Relaxed structures: HfSe3 on ZrNCl

In the stack, the two sheets are strained by up to about 3% to share a cell.

The stack (Cl22Hf12N22Se36Zr22), relaxed in r2SCAN+rVV10:
114
Lattice="9.3749 0 0 0.521 13.0629 0 0 0 29.842" pbc="T T F"
Cl 4.018 0.794 6.984
Cl 0.654 1.978 6.983
Cl 6.668 3.169 6.983
Cl 3.306 4.354 6.983
Cl 9.322 5.54 6.984
Cl 5.96 6.731 6.983
Cl 2.597 7.918 6.983
Cl 8.61 9.105 6.982
Cl 5.247 10.293 6.983
Cl 1.885 11.485 6.983
Cl 7.899 12.668 6.983
Zr 0.001 0.001 8.794
Zr 6.015 1.188 8.796
Zr 2.652 2.375 8.796
Zr 8.665 3.562 8.795
Zr 5.304 4.749 8.796
Zr 1.941 5.938 8.793
Zr 7.955 7.124 8.793
Zr 4.592 8.313 8.794
Zr 1.231 9.502 8.793
Zr 7.245 10.688 8.795
Zr 3.883 11.877 8.794
N 2.021 0.398 9.258
N 8.034 1.585 9.259
N 4.672 2.772 9.259
N 1.31 3.96 9.257
N 7.324 5.147 9.258
N 3.962 6.335 9.256
N 0.601 7.524 9.255
N 6.613 8.711 9.255
N 3.251 9.901 9.255
N 9.265 11.088 9.257
N 5.904 12.275 9.258
N 5.998 1.186 10.98
N 2.634 2.372 10.98
N 8.648 3.558 10.978
N 5.286 4.747 10.977
N 1.923 5.934 10.973
N 7.937 7.122 10.972
N 4.575 8.31 10.972
N 1.214 9.499 10.972
N 7.229 10.687 10.974
N 3.867 11.875 10.977
N 9.881 13.061 10.978
Zr 2.005 0.395 11.441
Zr 8.018 1.582 11.442
Zr 4.655 2.771 11.442
Zr 1.293 3.96 11.439
Zr 7.306 5.146 11.439
Zr 3.944 6.334 11.436
Zr 0.582 7.521 11.433
Zr 6.597 8.708 11.433
Zr 3.235 9.896 11.434
Zr 9.249 11.084 11.438
Zr 5.887 12.271 11.441
Cl 3.286 4.362 13.25
Cl 9.294 5.542 13.247
Cl 5.944 6.737 13.244
Cl 2.582 7.917 13.234
Cl 8.598 9.098 13.235
Cl 5.241 10.288 13.239
Cl 1.878 11.469 13.248
Cl 4.006 0.792 13.261
Cl 0.638 1.977 13.261
Cl 6.65 3.174 13.259
Cl 7.886 12.661 13.26
Se 2.263 1.223 16.686
Se 7.199 1.505 16.686
Se 8.599 3.402 16.681
Se 4.166 3.67 16.7
Se 5.56 5.574 16.692
Se 1.129 5.859 16.689
Se 2.527 7.759 16.722
Se 7.46 8.039 16.681
Se 8.862 9.937 16.703
Se 4.411 10.212 16.704
Se 5.821 12.105 16.679
Se 1.371 12.397 16.7
Hf 9.418 1.369 18.301
Hf 6.382 3.54 18.302
Hf 3.342 5.714 18.307
Hf 9.676 7.894 18.305
Hf 6.638 10.073 18.301
Hf 3.601 12.253 18.302
Se 4.731 1.364 19.263
Se 1.692 3.542 19.264
Se 8.029 5.719 19.264
Se 4.992 7.895 19.264
Se 1.952 10.074 19.265
Se 8.288 12.251 19.265
Se 1.562 0.277 20.261
Se 7.898 2.453 20.261
Se 4.861 4.629 20.264
Se 1.822 6.807 20.263
Se 8.157 8.985 20.262
Se 5.121 11.163 20.262
Hf 6.249 0.276 21.224
Hf 3.211 2.453 21.223
Hf 9.548 4.63 21.223
Hf 6.51 6.807 21.224
Hf 3.472 8.984 21.223
Hf 9.808 11.161 21.223
Se 8.472 0.132 22.834
Se 4.027 0.417 22.834
Se 5.432 2.312 22.836
Se 0.989 2.593 22.836
Se 2.394 4.487 22.834
Se 7.326 4.771 22.835
Se 8.733 6.664 22.834
Se 4.288 6.948 22.833
Se 5.693 8.843 22.836
Se 1.25 9.125 22.836
Se 2.655 11.019 22.834
Se 7.586 11.302 22.835
